Relaxed surfaces of PbGa4ZnLi6F24 (P312)

Miller indices refer to the conventional cell with roughly a = 9.8 Å, c = 4.5 Å. A slab's termination, or an adsorbate's site, needn't be the most stable one. Unless it was free, the lattice is the bulk crystal's, which may come from another functional.

A (11-20) slab (72 F, 12 Ga, 18 Li, 3 Pb and 3 Zn atoms), relaxed in r2SCAN+rVV10 with the first 44 atoms held:
108
Lattice="4.4252 0 0 0 16.9561 0 0 0 29.153" pbc="T T F"
F 1.059 2.907 11.422
Li 2.213 1.404 12.113
Ga 0 4.251 12.108
Li 2.213 7.051 12.105
Li 2.213 9.882 12.145
Ga 0 12.729 12.15
Li 2.213 15.529 12.153
F 3.366 11.385 12.836
F 3.366 5.517 12.929
F 3.249 8.473 12.879
F 3.32 14.078 12.895
F 3.292 2.862 13.016
F 3.366 0.054 13.069
F 1.176 7.01 13.723
F 1.176 9.951 13.732
F 1.105 12.7 13.691
F 1.134 1.457 13.827
F 1.134 4.16 13.765
F 1.105 15.612 13.781
Ga 2.213 2.826 14.577
Li 2.213 5.67 14.577
Pb 0 8.478 14.577
Li 2.213 11.332 14.577
Zn 2.213 14.13 14.577
Ga 0 16.932 14.577
F 3.292 1.457 15.326
F 3.292 4.16 15.388
F 3.249 7.01 15.43
F 3.249 9.951 15.421
F 3.32 15.612 15.372
F 3.32 12.7 15.462
F 1.059 0.054 16.084
F 1.134 2.862 16.137
F 1.059 5.517 16.224
F 1.176 8.473 16.274
F 1.059 11.385 16.317
F 1.105 14.078 16.258
Li 2.213 1.404 17.04
Ga 0 4.251 17.045
Li 2.213 7.051 17.048
Li 2.213 9.882 17.008
Ga 0 12.729 17.003
Li 2.213 15.529 17
F 3.366 2.907 17.731
Li 2.686 15.727 7.257
F 3.782 0.232 7.421
Li 2.218 9.536 7.624
F 2.821 2.761 7.78
F 3.062 11.069 8.029
F 3.537 5.328 8.089
F 3.343 8.368 8.264
F 3.789 14.875 8.408
Ga 4.104 3.639 8.582
F 1.686 16.255 8.678
F 1.022 7.296 8.85
F 0.561 1.997 8.894
F 1.376 12.871 8.896
F 1.304 4.349 8.957
F 1 9.967 8.972
Zn 2.25 6.01 9.442
Pb 4.22 16.78 9.418
Ga 2.199 11.43 9.605
Li 1.957 2.639 9.81
Ga 4.38 8.557 9.779
Li 2.357 14.181 9.76
F 3.06 1.331 10.363
F 3.43 4.049 10.387
F 3.214 9.932 10.448
F 3.4 12.635 10.485
F 3.361 7.101 10.567
F 3.234 15.527 10.72
F 0.971 0.074 11.131
F 1.167 11.358 11.224
F 1.135 5.536 11.317
F 1.061 8.499 11.25
F 1.079 14.026 11.369
F 3.29 5.536 17.836
F 3.346 14.026 17.784
F 3.365 8.499 17.903
F 3.258 11.358 17.929
F 3.454 0.074 18.022
F 1.191 15.527 18.433
F 1.065 7.101 18.586
F 1.211 9.932 18.705
F 1.025 12.635 18.669
F 1.365 1.331 18.79
F 0.995 4.049 18.766
Li 2.468 2.639 19.343
Ga 0.045 8.557 19.374
Li 2.068 14.181 19.393
Ga 2.226 11.43 19.548
Zn 2.175 6.01 19.711
Pb 0.205 16.78 19.735
F 3.121 4.349 20.196
F 3.426 9.967 20.181
F 3.865 1.997 20.259
F 3.403 7.296 20.303
F 3.049 12.871 20.257
F 2.739 16.255 20.475
Ga 0.321 3.639 20.571
F 0.636 14.875 20.745
F 1.082 8.368 20.889
F 0.888 5.328 21.064
F 1.363 11.069 21.124
F 1.605 2.761 21.373
Li 2.207 9.536 21.529
F 0.644 0.232 21.732
Li 1.739 15.727 21.896

A (11-20) slab (120 F, 20 Ga, 30 Li, 5 Pb and 5 Zn atoms), relaxed in r2SCAN+rVV10 with the first 66 atoms held:
180
Lattice="4.4252 0 0 0 16.9561 0 0 0 38.9427" pbc="T T F"
F 3.292 1.457 15.326
F 3.292 4.16 15.388
F 3.249 7.01 15.43
F 3.249 9.951 15.421
F 3.32 15.612 15.372
F 3.32 12.7 15.462
F 1.059 0.054 16.084
F 1.134 2.862 16.137
F 1.059 5.517 16.224
F 1.176 8.473 16.274
F 1.059 11.385 16.317
F 1.105 14.078 16.258
Li 2.213 1.404 17.04
Ga 0 4.251 17.045
Li 2.213 7.051 17.048
Li 2.213 9.882 17.008
Ga 0 12.729 17.003
Li 2.213 15.529 17
F 3.366 2.907 17.731
F 3.32 5.6 17.79
F 3.366 13.995 17.824
F 3.249 16.951 17.773
F 3.292 11.34 17.911
F 3.366 8.532 17.964
F 1.176 1.473 18.627
F 1.105 4.222 18.585
F 1.176 15.488 18.618
F 1.105 7.134 18.676
F 1.134 9.935 18.722
F 1.134 12.638 18.66
Pb 0 0 19.471
Li 2.213 2.854 19.471
Zn 2.213 5.652 19.471
Ga 0 8.454 19.471
Ga 2.213 11.304 19.471
Li 2.213 14.148 19.471
F 3.292 9.935 20.221
F 3.249 1.473 20.316
F 3.32 7.134 20.267
F 3.292 12.638 20.283
F 3.249 15.488 20.325
F 3.32 4.222 20.357
F 1.059 8.532 20.978
F 1.134 11.34 21.032
F 1.059 13.995 21.118
F 1.059 2.907 21.212
F 1.105 5.6 21.153
F 1.176 16.951 21.169
Li 2.213 1.404 21.903
Ga 0 4.251 21.897
Li 2.213 7.051 21.894
Li 2.213 9.882 21.934
Ga 0 12.729 21.94
Li 2.213 15.529 21.943
F 3.366 11.385 22.626
F 3.366 5.517 22.719
F 3.249 8.473 22.668
F 3.32 14.078 22.685
F 3.292 2.862 22.806
F 3.366 0.054 22.859
F 1.176 7.01 23.513
F 1.176 9.951 23.522
F 1.105 12.7 23.48
F 1.134 1.457 23.617
F 1.134 4.16 23.555
F 1.105 15.612 23.571
Li 2.639 15.68 7.293
F 3.721 0.193 7.468
F 3.027 2.821 7.472
Li 2.23 9.508 7.618
F 3.064 11.067 8.001
F 3.63 5.349 8.167
F 3.403 8.377 8.235
Ga 4.154 3.606 8.541
F 3.739 14.834 8.468
F 1.631 16.18 8.727
F 1.403 4.248 8.893
F 1.082 7.295 8.883
F 1.38 12.865 8.903
F 0.583 1.948 8.967
F 1.015 9.963 8.975
Zn 2.269 5.951 9.456
Pb 4.179 16.745 9.453
Ga 2.21 11.415 9.582
Ga 4.393 8.536 9.778
Li 2.36 14.17 9.778
Li 1.945 2.682 9.954
F 3 1.285 10.348
F 3.498 3.961 10.35
F 3.222 9.935 10.433
F 3.396 12.621 10.494
F 3.355 7.116 10.562
F 3.176 15.535 10.794
F 0.921 0.011 11.19
F 1.18 11.368 11.224
F 1.164 5.501 11.256
F 1.049 8.52 11.27
F 1.051 14.023 11.354
F 1.081 2.851 11.532
Li 2.154 1.202 12.085
Ga 0.069 4.244 12.148
Li 2.156 7.055 12.099
Li 2.222 9.937 12.125
Ga 0.011 12.708 12.141
Li 1.932 15.504 12.119
F 3.357 5.484 12.816
F 3.224 8.455 12.899
F 3.394 11.352 12.855
F 3.318 14.037 12.918
F 3.302 2.885 12.994
F 3.326 0.09 13.109
F 1.141 6.967 13.72
F 1.189 9.946 13.735
F 1.111 12.688 13.693
F 1.126 1.463 13.828
F 1.15 4.182 13.784
F 1.084 15.624 13.787
Ga 2.225 2.81 14.568
Li 2.198 5.681 14.619
Pb 0.004 8.488 14.571
Li 2.237 11.34 14.558
Zn 2.217 14.123 14.565
Ga 4.408 16.928 14.586
Li 2.228 5.681 24.324
Ga 2.201 2.81 24.374
Pb 4.422 8.488 24.371
Li 2.188 11.34 24.384
Zn 2.208 14.123 24.378
Ga 0.017 16.928 24.356
F 3.299 1.463 25.115
F 3.275 4.182 25.158
F 3.285 6.967 25.223
F 3.237 9.946 25.208
F 3.314 12.688 25.249
F 3.341 15.624 25.156
F 1.1 0.09 25.834
F 1.123 2.885 25.948
F 1.202 8.455 26.044
F 1.107 14.037 26.025
F 1.069 5.484 26.127
F 1.032 11.352 26.088
Ga 4.356 4.244 26.795
Li 2.269 7.055 26.844
Li 2.204 9.937 26.818
Ga 4.414 12.708 26.802
Li 2.493 15.504 26.824
Li 2.271 1.202 26.857
F 3.345 2.851 27.41
F 3.374 14.023 27.589
F 3.262 5.501 27.687
F 3.376 8.52 27.673
F 3.245 11.368 27.718
F 3.504 0.011 27.753
F 1.25 15.535 28.149
F 1.071 7.116 28.381
F 1.029 12.621 28.449
F 1.203 9.935 28.509
F 1.425 1.285 28.594
F 0.927 3.961 28.593
Li 2.48 2.682 28.989
Ga 0.032 8.536 29.164
Li 2.065 14.17 29.164
Ga 2.215 11.415 29.361
Zn 2.156 5.951 29.486
Pb 0.246 16.745 29.49
F 3.842 1.948 29.976
F 3.41 9.963 29.968
F 3.045 12.865 30.04
F 3.022 4.248 30.05
F 3.343 7.295 30.06
F 2.794 16.18 30.216
Ga 0.272 3.606 30.401
F 0.687 14.834 30.474
F 1.022 8.377 30.708
F 0.795 5.349 30.776
F 1.361 11.067 30.941
Li 2.195 9.508 31.325
F 0.704 0.193 31.474
F 1.398 2.821 31.471
Li 1.787 15.68 31.65
